Relaxed structures: P63/mcm Hf5Al3N(10-10) on P-6m2 WC(10-11)

2 cells of Hf5Al3N(10-10) on 8 of WC(10-11), with [1-210] along [11-2-3]; the film is strained by +1.1% and −3.7% in the plane and +1.2% along its normal. The learned potential PET-MAD placed the film on the substrate, for up to three pairs of terminations. DFT then relaxed up to 6 Å on each side of the interface, with the rest of the substrate held and the rest of the film rigid, and the same atoms of each slab alone.

The strained slab of P63/mcm Hf5Al3N(10-10) alone (24 Al, 40 Hf and 8 N atoms), relaxed in r2SCAN+rVV10:
72
Lattice="-2.9049 7.5774 0 -10.1672 -3.7887 0 0 0 25.92" pbc="T T F"
Al -6.238 -0.568 6.553
Al -1.154 1.326 6.553
Al -9.876 1.495 6.552
Al -4.792 3.389 6.552
Hf -12.043 3.321 7.019
Hf -6.959 5.216 7.019
Hf -9.493 4.246 7.204
Hf -4.41 6.14 7.204
Hf -8.993 -0.872 7.893
Hf -3.909 1.022 7.893
Hf -7.1 1.805 7.893
Hf -2.016 3.699 7.893
Hf -6.136 -0.772 9.444
N -10.588 -0.481 9.441
N -8.046 0.467 9.44
Hf -1.053 1.123 9.445
N -5.504 1.413 9.441
Hf -9.952 1.705 9.445
N -2.962 2.361 9.44
Hf -4.869 3.599 9.445
Al -7.868 4.017 9.449
Al -11.121 4.498 9.449
Al -2.784 5.912 9.449
Al -6.037 6.392 9.449
Hf -9 -0.861 11.038
Hf -3.916 1.033 11.038
Hf -7.091 1.795 11.037
Hf -2.007 3.689 11.037
Hf -9.494 4.248 11.742
Hf -4.41 6.143 11.742
Hf -12.04 3.315 11.825
Hf -6.956 5.21 11.825
Al -6.221 -0.593 12.271
Al -1.137 1.301 12.271
Al -9.88 1.523 12.272
Al -4.796 3.418 12.272
Al -8.415 -2.261 13.649
Al -3.332 -0.366 13.649
Al -7.662 3.201 13.649
Al -2.578 5.095 13.649
Hf -10.585 -0.485 14.098
Hf -5.502 1.41 14.098
Hf -8.046 0.471 14.174
Hf -2.962 2.365 14.174
Hf -5.633 -1.983 14.869
Hf -0.549 -0.089 14.869
Hf -10.447 2.92 14.869
Hf -5.364 4.814 14.869
Hf -8.486 -2.073 16.475
Hf -3.402 -0.178 16.475
Al -6.402 0.24 16.492
Al -9.676 0.691 16.492
Al -1.319 2.135 16.492
Al -4.592 2.586 16.492
Hf -7.593 3.004 16.477
N -12.037 3.306 16.455
N -9.495 4.254 16.455
Hf -2.509 4.899 16.477
N -6.954 5.2 16.455
N -4.412 6.148 16.455
Hf -5.635 -1.979 18.011
Hf -0.551 -0.085 18.011
Hf -10.447 2.914 18.011
Hf -5.363 4.809 18.011
Hf -8.035 0.457 18.757
Hf -2.951 2.351 18.757
Hf -10.586 -0.465 18.954
Hf -5.502 1.429 18.954
Al -8.401 -2.338 19.38
Al -3.317 -0.444 19.38
Al -7.717 3.26 19.384
Al -2.633 5.154 19.384
